Relaxed point defects in W3N5MnMg (R3m)

Each is one defect in a periodic cell, named by the atoms that it adds and removes. Nearby atoms may have rearranged, and its site needn't be the most stable one. Unless it was free, the lattice is the bulk crystal's, which may come from another functional.

One N vacancy (Mg12Mn12N59W36), relaxed in r2SCAN:
119
Lattice="0 10.0484 0.0684 -8.7123 -5.0242 -0.0342 0 -1.5812 13.6721" pbc="T T T"
W -7.26 -2.559 -0.012
W -5.808 -0.048 0
W -2.904 -0.047 0.001
W -7.26 2.464 0.018
W -4.356 2.465 0.017
W -1.452 2.466 0.022
W -5.809 4.977 0.035
W -2.904 4.977 0.034
W 0 4.976 0.04
W -4.357 7.489 0.051
W -1.452 7.488 0.053
W 0 10.001 0.071
N -5.807 -3.396 1.278
N -7.257 -0.885 1.295
N -4.354 -0.884 1.293
N -1.453 -0.887 1.296
N -5.806 1.628 1.31
N -2.905 1.628 1.313
N 0 1.628 1.313
N -7.26 4.137 1.33
N -4.358 4.14 1.327
N -1.455 4.14 1.329
N 0 6.649 1.347
N -2.907 6.652 1.345
Mn -7.268 -2.477 2.783
Mn -4.355 -2.477 2.753
Mn -5.803 0.026 2.772
Mn -2.886 0.036 2.773
Mn 0 0.026 2.774
Mn -7.263 2.526 2.793
Mn -4.357 2.547 2.787
Mn -1.444 2.548 2.817
Mn -2.91 5.05 2.806
Mn 0 5.044 2.84
Mn -5.826 5.06 2.807
Mn -1.449 7.55 2.827
N -7.267 -4.128 4.258
N -5.793 -1.573 4.276
N -2.906 -1.591 4.292
N -7.236 0.925 4.293
N -4.35 0.925 4.308
N -1.445 0.896 4.292
N -5.806 3.433 4.326
N 0 3.43 4.298
N -2.919 3.451 4.31
N -4.363 5.949 4.342
N -1.476 5.949 4.327
N 0 8.45 4.359
W -7.274 -2.421 5.579
W -4.363 -2.43 5.558
W -5.817 0.077 5.569
W -2.903 0.088 5.575
W 0 0.095 5.568
W -7.264 2.591 5.592
W -4.35 2.594 5.592
W -1.438 2.603 5.614
W -5.81 5.112 5.61
W -2.895 5.101 5.603
W 0 5.089 5.63
W -1.448 7.615 5.626
N -7.255 -4.096 6.966
N -5.817 -1.609 6.982
N -2.903 -1.597 6.983
N -7.275 0.914 6.999
N -4.373 0.905 7.002
N -1.457 0.928 7.001
N -5.809 3.428 7.017
N -2.895 3.415 7.016
N -4.339 5.929 7.037
N -1.437 5.938 7.033
N 0 8.472 7.054
W -7.278 -2.431 8.365
W -4.363 -2.444 8.387
W -5.818 0.064 8.41
W -2.902 0.077 8.405
W 0 0.083 8.411
W -7.265 2.577 8.421
W -4.349 2.581 8.421
W -1.435 2.593 8.4
W -5.811 5.101 8.439
W -2.894 5.088 8.444
W 0 5.074 8.417
W -1.447 7.602 8.456
N -7.268 -4.148 9.665
N -5.79 -1.593 9.682
N -2.904 -1.611 9.67
N -7.235 0.908 9.699
N -4.35 0.904 9.69
N -1.445 0.876 9.7
N -5.808 3.414 9.704
N -2.922 3.431 9.716
N 0 3.413 9.732
N -4.362 5.929 9.724
N -1.478 5.932 9.733
N 0 8.431 9.742
Mg -5.821 -3.284 11.02
Mg -7.267 -0.783 11.034
Mg -4.356 -0.776 11.05
Mg -1.449 -0.779 11.051
Mg -5.806 1.732 11.067
Mg -2.891 1.741 11.054
Mg 0 1.741 11.052
Mg -7.263 4.245 11.085
Mg -4.356 4.249 11.084
Mg -1.445 4.242 11.068
Mg 0 6.744 11.088
Mg -2.906 6.756 11.101
N -7.261 -2.459 12.368
N -4.357 -2.459 12.362
N -5.809 0.053 12.381
N -2.903 0.055 12.38
N 0 0.054 12.385
N -7.262 2.565 12.398
N -4.356 2.565 12.396
N -1.452 2.565 12.402
N -5.809 5.079 12.414
N -2.903 5.077 12.416
N 0 5.077 12.419
N -1.45 7.589 12.432
